Relaxed structures from a DFT study of the reaction Si-O + HF → Si-F + H-O of one molecule with one Si-O bond in amorphous SiO2 of low density

They can include metastable forms, forms that only their symmetry keeps from distorting, and reference structures, such as a clean host or a free molecule. Many lattices were held, and may come from another functional. Learned potentials proposed many of the starting structures, and made any amorphous part.

A cell of the film after the reaction (1 F, 1 H, 72 O and 36 Si atoms), relaxed in r2SCAN+rVV10:
110
Lattice="12.4494 0.5335 -0.5064 0.535 12.3085 0.1234 -0.499 0.114 12.1183" pbc="T T T"
O 11.611 1.85 -0.102
O 5.094 5.662 -0.087
O 7.473 6.59 -0.1
Si 11.64 10.431 0.008
Si 7.846 3.372 0.088
Si 4.251 9.193 0.083
Si 10.846 3.179 0.408
O 9.265 2.866 0.701
O 11.29 6.301 0.716
Si 6.421 5.76 0.838
O 2.91 9.64 0.851
O 10.507 9.827 0.984
O 7.043 4.296 1.158
O 5.224 8.575 1.218
O 1.237 7.636 1.342
Si 2.114 6.275 1.407
O 0.469 10.149 1.482
O 11.605 3.887 1.675
Si 1.683 9.138 1.757
Si 12.089 5.441 1.856
O 1.243 5.099 2.093
O 3.492 6.654 2.194
O 6.109 6.459 2.277
Si 4.871 7.505 2.393
H 8.601 8.421 2.378
Si 10.573 9.485 2.573
F 7.671 10.182 2.808
O 9.397 8.422 2.923
O 11.866 8.665 3.117
O 11.76 6.011 3.328
O 2.111 9.119 3.301
O 10.614 10.924 3.359
O 4.677 8.366 3.739
Si 11.962 7.404 4.137
Si 3.389 9.219 4.263
O 3.73 10.814 4.283
Si 7.533 10.239 4.39
O 6.34 11.292 4.523
O 9.382 0.771 4.751
Si 10.25 11.488 4.831
O 7.168 8.829 5.075
O 8.847 10.747 5.177
Si 4.881 11.466 5.183
O 0.982 6.922 5.312
O 10.87 7.534 5.322
O 4.299 0.747 5.383
O 6.895 1.536 5.484
O 8.896 3.221 5.676
O 3.012 8.606 5.69
Si 8.49 1.651 5.779
O 11.42 11.176 5.904
Si 5.529 1.292 6.318
Si 1.819 7.793 6.394
O 10.005 5.416 6.629
O 4.839 10.607 6.561
Si 10.182 7.028 6.687
Si 7.351 8.489 6.655
Si 8.834 4.337 6.849
O 7.465 5.175 6.849
O 8.803 7.835 6.92
O 5.041 2.655 7
O 6.198 7.43 7.064
O 0.866 8.918 7.071
Si 12.433 10.713 7.068
O 8.779 1.153 7.311
O 2.478 6.729 7.41
O 7.154 9.841 7.549
O 6.374 12.436 7.55
Si 5.923 10.88 7.734
Si 6.481 6.025 7.804
O 5.178 5.126 7.94
O 2.948 4.037 7.956
O 11.115 7.304 7.967
Si 4.521 3.672 8.133
O 0.934 11.397 8.153
O 8.886 3.561 8.28
Si 2.391 5.488 8.444
O 11.609 10.206 8.385
Si 8.642 2.003 8.697
O 0.83 5.26 8.803
Si 12.292 6.87 8.967
O 5.183 10.691 9.139
O 7.172 1.724 9.319
O 7.032 6.396 9.281
O 4.902 3.038 9.577
O 9.785 1.621 9.745
O 3.263 5.886 9.744
Si 1.393 11.599 9.723
O 0.676 7.682 9.824
O 2.951 12.055 9.837
Si 5.837 1.88 10.238
Si 0 9.102 10.169
Si 4.468 11.601 10.268
O -0.152 0.287 10.405
O 4.9 0.565 10.4
O 11.758 6.308 10.356
O 1.222 10.141 10.437
Si 10.901 1.004 10.722
Si 7.686 6.05 10.702
O 9.197 6.606 10.686
O 7.618 4.434 10.905
O 11.476 9.487 10.941
Si 3.357 6.451 11.227
O 3.487 8.076 11.172
O 10.406 4.343 11.298
Si 10.533 5.953 11.298
O 10.797 11.932 11.396
O 4.384 10.629 11.552
O 6.382 2.282 11.717
O 2.026 5.974 12.023

A cell of the film with the gas or its products, at a minimum along the reaction's path (1 F, 1 H, 72 O and 36 Si atoms), relaxed in r2SCAN+rVV10:
110
Lattice="12.0063 -0.0987 -0.417 -0.0958 12.1549 0.129 -0.4126 0.1279 12.502" pbc="T T T"
O 10.164 1.359 -0.299
O 7.768 2.457 -0.005
Si 7.522 4.041 0.002
O 2.088 4.333 0.037
Si 10.803 10.145 0.091
O 11.752 11.47 0.091
O 1.561 6.943 0.226
O 11.731 8.824 0.197
O 7.967 12.022 0.275
O 0.742 1.942 0.351
Si 0.698 3.556 0.376
O 8.873 4.878 0.438
Si 1.287 8.484 0.671
Si 7.151 7.912 0.832
O 7.258 9.522 0.778
O 6.413 4.311 1.16
O 9.724 10.289 1.29
Si 8.16 10.768 1.287
O 8.491 7.302 1.523
O 5.844 7.501 1.709
O 0.16 4.058 1.791
Si 9.073 5.812 1.765
O 10.633 5.953 2.136
O 1.773 8.625 2.205
Si 6.682 4.44 2.742
O 7.719 11.185 2.796
O 8.182 5.088 2.929
Si -0.032 5.206 2.898
O 1.251 6.176 3.007
Si 5.283 7.022 3.161
O 3.697 7.224 3.261
Si 2.12 7.511 3.333
O 6.644 2.969 3.4
O 5.572 5.434 3.357
O 11.756 4.343 3.881
O 8.518 1.127 4.096
Si 8.327 11.646 4.232
O 6.035 7.869 4.333
O 9.697 10.775 4.407
Si 7.417 2.232 4.61
O 8.657 8.274 4.585
O 1.736 8.048 4.808
O 11.284 8.631 4.857
Si 9.836 9.302 5.091
Si 11.346 4.918 5.328
Si 7.315 7.63 5.29
O 9.813 5.36 5.381
O 6.323 1.451 5.515
O 8.109 3.387 5.476
O 7.37 6.027 5.548
O 7.417 11.303 5.551
Si 0.529 7.894 5.879
Si 8.408 4.872 5.998
O 0.221 6.321 6.07
Si 6.446 0.034 6.288
O 4.953 11.378 6.298
O 11.543 3.728 6.373
O 9.636 9.517 6.688
O 7.247 8.364 6.757
O 2.451 11.836 7.112
O 3.352 9.356 7.179
Si 3.779 10.905 7.281
O 0.958 8.414 7.352
O 1.257 1.975 7.481
Si 8.67 8.555 7.549
O 8.411 4.735 7.621
O 9.381 7.113 7.646
O 6.861 0.374 7.834
O 10.747 1.625 7.823
Si -0.069 2.795 7.923
Si 1.752 0.56 8.087
Si 2.292 8.667 8.217
Si 9.003 5.866 8.611
O 0.323 11.928 8.736
Si 11.046 0.329 8.77
O 2.957 7.322 8.845
O 4.356 11.081 8.783
O 9.697 11.476 8.939
O 8.555 9.092 9.043
O 10.408 5.404 9.21
O 2.809 0.883 9.293
O 0.254 3.613 9.279
Si 6.862 0.332 9.468
O 1.978 9.639 9.505
O 7.975 6.374 9.734
O 5.352 6.712 9.737
Si 8.779 10.464 9.829
O 7.265 11.002 10.02
Si 3.936 12.119 9.955
O 5.414 0.745 10.108
Si -0.317 4.787 10.205
Si 3.887 7.196 10.177
O 11.39 0.857 10.254
O 7.921 1.265 10.273
O 0.838 5.869 10.465
F 8.881 3.703 10.6
Si 6.643 6.33 10.635
O 3.902 8.64 10.934
H 9.728 3.828 11.042
Si 2.735 9.768 10.961
O 6.471 4.815 11.174
O 9.536 10.198 11.219
O 3.395 11.229 11.189
O 11.264 4.057 11.257
O 3.275 6.164 11.278
Si 11.232 0.927 11.849
Si 1.774 5.909 11.789
O 6.676 7.409 11.846
Si 8.165 1.341 11.887
O 1.699 9.562 12.17

A cell of the film with the gas or its products, at a minimum along the reaction's path (1 F, 1 H, 72 O and 36 Si atoms), relaxed in r2SCAN+rVV10:
110
Lattice="12.0063 -0.0987 -0.417 -0.0958 12.1549 0.129 -0.4126 0.1279 12.502" pbc="T T T"
O 10.176 1.215 -0.265
H 10.443 4.107 -0.156
O 7.857 2.445 -0.137
Si 7.633 4.019 -0.092
O 1.901 4.308 0.049
Si 10.814 10.119 0.074
O 11.814 11.403 0.107
O 1.578 6.958 0.249
O 11.688 8.771 0.224
O 7.906 11.986 0.225
O 0.72 1.889 0.396
O 9.064 4.713 0.41
Si 0.678 3.47 0.653
Si 7.212 7.841 0.712
Si 1.261 8.482 0.673
O 7.319 9.45 0.697
O 6.525 4.364 1.037
Si 8.147 10.734 1.234
O 8.601 7.191 1.302
O 9.72 10.302 1.253
O 5.949 7.443 1.649
Si 9.195 5.744 1.711
O 10.746 5.776 2.132
O 0.411 3.829 2.178
O 1.777 8.639 2.2
Si 6.734 4.453 2.645
O 7.683 11.138 2.741
O 8.234 5.096 2.851
Si 0.103 5.134 3.079
O 1.32 6.181 3.058
Si 5.336 7.017 3.095
O 3.756 7.258 3.191
O 6.698 2.971 3.274
O 5.608 5.419 3.266
Si 2.177 7.54 3.322
O 8.532 1.119 3.973
Si 8.319 11.64 4.156
O 6.084 7.861 4.268
O 9.694 10.785 4.327
Si 7.473 2.252 4.502
O -0.096 4.49 4.527
O 8.704 8.268 4.465
O 11.334 8.67 4.665
O 1.817 8.081 4.803
Si 9.88 9.302 4.969
Si 7.378 7.633 5.21
O 8.202 3.412 5.327
O 9.883 5.388 5.391
O 6.392 1.519 5.456
Si 11.432 5.019 5.512
O 7.429 6.029 5.459
O 7.428 11.342 5.5
Si 0.559 8.014 5.828
Si 8.461 4.875 5.932
Si 6.481 0.103 6.237
O 0.249 6.472 6.172
O 4.961 11.503 6.251
O 11.629 3.919 6.643
O 9.745 9.455 6.579
O 7.342 8.381 6.668
O 3.265 9.58 7.085
O 2.554 12.152 7.178
O 0.894 8.676 7.266
Si 3.786 11.091 7.259
O 8.397 4.704 7.547
Si 8.771 8.529 7.47
O 9.411 7.052 7.594
O 6.887 0.422 7.789
O 10.796 1.67 7.849
O 1.349 2.223 7.888
Si 2.246 8.844 8.124
Si 1.828 0.721 8.25
Si -0.076 2.948 8.204
Si 8.752 5.921 8.561
O 2.886 7.439 8.629
O 0.397 11.999 8.712
Si 11.102 0.353 8.753
O 4.409 11.116 8.752
O 9.772 11.477 8.872
O 8.713 9.078 8.963
O 7.459 6.58 9.263
Si 6.918 0.295 9.417
O 2.861 0.829 9.512
O 1.988 9.721 9.487
O -0.024 3.721 9.609
O 9.77 5.534 9.702
Si 8.868 10.453 9.754
O 5.001 6.414 9.859
O 7.335 10.953 9.9
Si 4.02 12.038 10.027
F 9.794 3.223 10.115
Si 10.916 4.464 10.125
Si 3.555 7.053 10.061
O 5.503 0.67 10.151
O 7.999 1.209 10.219
O 11.449 0.782 10.272
Si 6.467 6.32 10.495
O 0.022 5.798 10.829
O 2.671 5.976 10.852
O 6.757 4.809 11.03
O 3.662 8.4 10.974
Si 2.695 9.701 10.973
O 9.578 10.22 11.178
O 3.562 11.048 11.22
Si 1.332 5.847 11.718
O 6.622 7.379 11.715
Si 8.201 1.259 11.832
Si 11.258 0.85 11.856
O 10.938 4.128 11.922
O 1.607 9.607 12.152

A cell of the film after the reaction (1 F, 1 H, 72 O and 36 Si atoms), relaxed in r2SCAN+rVV10:
110
Lattice="12.0063 -0.0987 -0.417 -0.0958 12.1549 0.129 -0.4126 0.1279 12.502" pbc="T T T"
O 10.174 1.226 -0.274
H 10.46 4.112 -0.18
O 7.854 2.447 -0.138
Si 7.632 4.02 -0.092
O 1.921 4.304 0.076
Si 10.813 10.119 0.072
O 11.808 11.406 0.098
O 11.69 8.773 0.223
O 7.91 11.986 0.219
O 1.575 6.955 0.254
O 0.718 1.892 0.389
O 9.064 4.717 0.406
Si 0.683 3.471 0.654
Si 7.213 7.842 0.718
Si 1.261 8.479 0.678
O 7.321 9.451 0.7
O 6.525 4.363 1.038
Si 8.148 10.738 1.232
O 8.597 7.19 1.316
O 9.721 10.305 1.254
O 5.943 7.446 1.649
Si 9.192 5.74 1.714
O 10.743 5.774 2.139
O 0.396 3.823 2.178
O 1.769 8.636 2.208
Si 6.729 4.45 2.646
O 7.681 11.148 2.736
O 8.232 5.086 2.853
Si 0.099 5.129 3.08
O 1.32 6.173 3.055
Si 5.331 7.018 3.094
O 3.751 7.257 3.194
O 6.682 2.97 3.277
O 5.606 5.421 3.266
Si 2.171 7.534 3.326
O 8.52 1.125 3.978
Si 8.314 11.646 4.154
O 6.08 7.865 4.265
O 9.692 10.794 4.32
Si 7.452 2.251 4.508
O -0.09 4.487 4.531
O 8.7 8.275 4.47
O 11.329 8.679 4.679
O 1.807 8.068 4.809
Si 9.874 9.314 4.972
Si 7.371 7.641 5.21
O 8.167 3.413 5.342
O 9.872 5.372 5.373
O 6.371 1.506 5.453
Si 11.422 5.014 5.511
O 7.423 6.036 5.465
O 7.423 11.338 5.495
Si 0.55 8.011 5.837
Si 8.451 4.876 5.933
Si 6.472 0.091 6.235
O 0.227 6.472 6.18
O 4.958 11.478 6.255
O 11.616 3.916 6.645
O 9.728 9.483 6.579
O 7.327 8.394 6.665
O 3.272 9.55 7.104
O 2.545 12.119 7.172
O 0.891 8.668 7.276
Si 3.784 11.066 7.264
O 8.411 4.714 7.55
Si 8.757 8.546 7.462
O 9.403 7.07 7.564
O 6.882 0.412 7.786
O 10.788 1.658 7.838
O 1.338 2.202 7.854
Si 2.239 8.828 8.141
Si 1.82 0.705 8.235
Si -0.08 2.932 8.191
Si 8.784 5.935 8.551
Si 11.095 0.346 8.749
O 2.862 7.42 8.662
O 0.39 11.988 8.711
O 4.404 11.111 8.758
O 9.763 11.474 8.876
O 8.699 9.079 8.962
O 7.501 6.576 9.286
Si 6.913 0.297 9.415
O 2.855 0.832 9.494
O 1.984 9.719 9.496
O -0.011 3.689 9.603
O 9.852 5.575 9.653
O 5.028 6.446 9.838
Si 8.859 10.45 9.758
O 7.328 10.956 9.909
Si 4.013 12.045 10.023
O 5.497 0.678 10.144
F 9.789 3.269 10.108
Si 10.954 4.473 10.107
Si 3.576 7.06 10.08
O 7.994 1.215 10.213
O 11.442 0.786 10.264
Si 6.483 6.325 10.496
O 0.095 5.774 10.804
O 2.738 5.976 10.912
O 6.748 4.81 11.031
O 3.681 8.418 10.976
Si 2.698 9.707 10.979
O 9.572 10.212 11.179
O 3.551 11.065 11.223
Si 1.372 5.839 11.736
O 6.631 7.379 11.722
Si 11.255 0.854 11.849
Si 8.198 1.263 11.827
O 10.959 4.148 11.909
O 1.616 9.603 12.163

A cell of the film after the gas was taken out (72 O and 36 Si atoms), relaxed in r2SCAN+rVV10:
108
Lattice="12.0063 -0.0987 -0.417 -0.0958 12.1549 0.129 -0.4126 0.1279 12.502" pbc="T T T"
O 10.207 1.205 -0.246
O 7.928 2.513 -0.087
Si 7.585 4.07 -0.045
O 1.917 4.331 0.017
Si 10.824 10.112 0.089
O 11.831 11.389 0.104
O 8.918 4.934 0.346
O 1.633 6.99 0.281
O 11.712 8.772 0.258
O 7.908 12.043 0.27
O 0.778 1.858 0.474
Si 0.614 3.47 0.481
Si 1.291 8.515 0.699
O 7.25 9.524 0.696
Si 7.139 7.914 0.772
O 6.464 4.302 1.102
O 9.706 10.309 1.243
Si 8.137 10.764 1.249
O 8.518 7.328 1.413
Si 9.121 5.848 1.681
O 5.872 7.523 1.706
O 0.205 3.983 1.939
O 10.673 5.96 2.084
O 1.812 8.673 2.221
Si 6.735 4.456 2.688
O 8.23 5.12 2.844
O 7.709 11.13 2.778
Si -0.011 5.218 2.942
O 1.259 6.209 3.02
Si 5.305 7.023 3.145
O 3.721 7.214 3.241
O 5.607 5.432 3.295
Si 2.151 7.533 3.328
O 6.724 2.989 3.358
O 8.562 1.09 4.011
O 11.758 4.429 3.957
Si 8.345 11.612 4.198
O 6.045 7.861 4.337
O 9.71 10.739 4.385
Si 7.518 2.234 4.545
O 8.67 8.253 4.492
O 11.314 8.589 4.693
O 1.805 8.068 4.813
Si 9.873 9.243 5.007
Si 7.364 7.584 5.23
O 8.295 3.373 5.364
Si 11.405 4.989 5.42
O 7.401 5.969 5.382
O 6.438 1.505 5.506
O 9.872 5.44 5.493
O 7.459 11.317 5.548
Si 0.559 7.952 5.84
Si 8.438 4.864 5.933
O 0.29 6.389 6.146
Si 6.517 0.087 6.282
O 5.001 11.476 6.294
O 11.621 3.793 6.457
O 9.763 9.352 6.623
O 7.394 8.21 6.745
O 3.298 9.528 7.12
O 2.56 12.073 7.168
O 0.903 8.613 7.278
Si 3.817 11.042 7.282
O 8.24 4.751 7.54
Si 8.812 8.435 7.545
O 6.929 0.417 7.833
O 1.359 2.162 7.759
O 9.526 7 7.806
O 10.807 1.658 7.868
Si -0.052 2.901 8.068
Si 2.246 8.815 8.144
Si 1.854 0.693 8.215
Si 8.805 5.8 8.629
O 2.868 7.415 8.685
Si 11.134 0.355 8.795
O 4.424 11.108 8.78
O 0.427 12 8.756
O 9.809 11.472 8.912
O 8.657 9.098 8.981
O 0.062 3.736 9.439
Si 6.957 0.34 9.464
O 2.903 0.879 9.453
O 9.837 5.011 9.549
O 7.681 6.5 9.533
O 1.982 9.724 9.487
O 5.115 6.564 9.768
Si 8.884 10.454 9.783
O 7.38 11.012 9.986
Si 4.037 12.075 10.022
Si 11.277 4.58 10.057
Si 3.647 7.112 10.078
O 5.522 0.698 10.163
O 11.462 0.842 10.298
O 8.022 1.292 10.258
Si 6.481 6.321 10.581
O 0.225 5.961 10.728
O 2.864 6.018 10.963
O 3.716 8.48 10.963
Si 2.7 9.744 10.969
O 6.555 4.78 11.089
O 9.614 10.172 11.183
O 3.525 11.118 11.219
O 11.05 3.823 11.47
Si 1.479 5.9 11.761
O 6.56 7.38 11.804
Si 11.3 0.859 11.899
Si 8.228 1.309 11.887
O 1.622 9.626 12.155
